Relaxed surfaces of LuTh2GeSi4 (Amm2)

Miller indices refer to the conventional cell with roughly a = 4.3 Å, b = 11.6 Å, c = 6.7 Å. A slab's termination, or an adsorbate's site, needn't be the most stable one. Unless it was free, the lattice is the bulk crystal's, which may come from another functional.

A (010) slab (4 Ge, 4 Lu, 16 Si and 8 Th atoms), relaxed in RPBE:
32
Lattice="4.355 0 0 0 13.5983 0 0 0 27.292" pbc="T T F"
Ge 2.177 11.253 7.586
Lu 0 9.287 8.039
Si 2.177 7.757 9.34
Si 2.177 1.06 9.578
Si 2.177 3.499 9.658
Th 0 12.434 9.704
Si 2.177 10.17 9.761
Th 0 5.595 9.879
Th 0 2.214 11.518
Si 2.177 6.754 11.613
Th 0 8.997 11.636
Si 2.177 13.596 11.728
Si 2.177 4.381 11.972
Si 2.177 11.217 11.971
Ge 2.177 1.656 13.646
Lu 0 5.704 13.646
Ge 2.177 8.222 13.646
Lu 0 12.576 13.646
Si 2.177 4.381 15.32
Si 2.177 11.217 15.321
Si 2.177 13.596 15.564
Si 2.177 6.754 15.679
Th 0 8.997 15.656
Th 0 2.214 15.774
Th 0 5.595 17.413
Si 2.177 10.17 17.531
Si 2.177 3.499 17.634
Th 0 12.434 17.588
Si 2.177 1.06 17.714
Si 2.177 7.757 17.952
Lu 0 9.287 19.253
Ge 2.177 11.253 19.706

A (010) slab with N added as an adsorbate (8 Ge, 8 Lu, 1 N, 32 Si and 16 Th atoms), relaxed in RPBE with the first 48 atoms held:
65
Lattice="8.7099 0 0 0 13.5983 0 0 0 27.292" pbc="T T F"
Ge 2.177 11.253 6.336
Ge 6.532 11.253 6.336
Lu 0 9.287 6.789
Lu 4.355 9.287 6.789
Si 2.177 7.757 8.09
Si 6.532 7.757 8.09
Si 2.177 1.06 8.328
Si 6.532 1.06 8.328
Si 2.177 3.499 8.408
Si 6.532 3.499 8.408
Si 2.177 10.17 8.511
Si 6.532 10.17 8.511
Th 0 12.434 8.454
Th 4.355 12.434 8.454
Th 0 5.595 8.629
Th 4.355 5.595 8.629
Th 0 2.214 10.268
Th 4.355 2.214 10.268
Si 2.177 6.754 10.363
Si 6.532 6.754 10.363
Th 0 8.997 10.386
Th 4.355 8.997 10.386
Si 2.177 13.596 10.478
Si 6.532 13.596 10.478
Si 2.177 4.381 10.722
Si 6.532 4.381 10.722
Si 2.177 11.217 10.721
Si 6.532 11.217 10.721
Ge 2.177 1.656 12.396
Ge 6.532 1.656 12.396
Lu 0 5.704 12.396
Lu 4.355 5.704 12.396
Ge 2.177 8.222 12.396
Ge 6.532 8.222 12.396
Lu 0 12.576 12.396
Lu 4.355 12.576 12.396
Si 2.177 4.381 14.07
Si 6.532 4.381 14.07
Si 2.177 11.217 14.071
Si 6.532 11.217 14.071
Si 2.177 13.596 14.314
Si 6.532 13.596 14.314
Si 2.177 6.754 14.429
Si 6.532 6.754 14.429
Th 0 8.997 14.406
Th 4.355 8.997 14.406
Th 0 2.214 14.524
Th 4.355 2.214 14.524
Th 8.692 5.586 16.162
Si 2.172 10.035 16.318
Si 6.514 10.238 16.279
Th 0.036 12.431 16.337
Si 2.168 3.5 16.363
Si 6.52 3.494 16.379
Th 4.33 5.691 16.373
Th 4.328 12.425 16.364
Si 2.184 1.069 16.463
Si 6.538 1.056 16.468
Si 6.632 7.846 16.584
Si 2.015 7.594 17.044
N 3.508 7.151 17.868
Lu 4.345 9.161 18.05
Lu 8.676 9.354 18.08
Ge 2.185 11.267 18.433
Ge 6.522 11.271 18.472

A (010) slab (8 Ge, 8 Lu, 32 Si and 16 Th atoms), relaxed in RPBE with the first 48 atoms held:
64
Lattice="8.7099 0 0 0 13.5983 0 0 0 27.292" pbc="T T F"
Ge 2.177 11.253 6.336
Ge 6.532 11.253 6.336
Lu 0 9.287 6.789
Lu 4.355 9.287 6.789
Si 2.177 7.757 8.09
Si 6.532 7.757 8.09
Si 2.177 1.06 8.328
Si 6.532 1.06 8.328
Si 2.177 3.499 8.408
Si 6.532 3.499 8.408
Si 2.177 10.17 8.511
Si 6.532 10.17 8.511
Th 0 12.434 8.454
Th 4.355 12.434 8.454
Th 0 5.595 8.629
Th 4.355 5.595 8.629
Th 0 2.214 10.268
Th 4.355 2.214 10.268
Si 2.177 6.754 10.363
Si 6.532 6.754 10.363
Th 0 8.997 10.386
Th 4.355 8.997 10.386
Si 2.177 13.596 10.478
Si 6.532 13.596 10.478
Si 2.177 4.381 10.722
Si 6.532 4.381 10.722
Si 2.177 11.217 10.721
Si 6.532 11.217 10.721
Ge 2.177 1.656 12.396
Ge 6.532 1.656 12.396
Lu 0 5.704 12.396
Lu 4.355 5.704 12.396
Ge 2.177 8.222 12.396
Ge 6.532 8.222 12.396
Lu 0 12.576 12.396
Lu 4.355 12.576 12.396
Si 2.177 4.381 14.07
Si 6.532 4.381 14.07
Si 2.177 11.217 14.071
Si 6.532 11.217 14.071
Si 2.177 13.596 14.314
Si 6.532 13.596 14.314
Si 2.177 6.754 14.429
Si 6.532 6.754 14.429
Th 0 8.997 14.406
Th 4.355 8.997 14.406
Th 0 2.214 14.524
Th 4.355 2.214 14.524
Th 0.001 5.597 16.165
Th 4.354 5.598 16.167
Si 2.177 10.169 16.284
Si 6.532 10.168 16.283
Th 0 12.429 16.334
Th 4.353 12.429 16.334
Si 2.178 3.502 16.382
Si 6.532 3.501 16.381
Si 2.177 1.061 16.464
Si 6.532 1.061 16.464
Si 2.178 7.754 16.715
Si 6.533 7.753 16.716
Lu 0 9.286 18.008
Lu 4.353 9.288 18.007
Ge 2.175 11.262 18.458
Ge 6.531 11.254 18.456
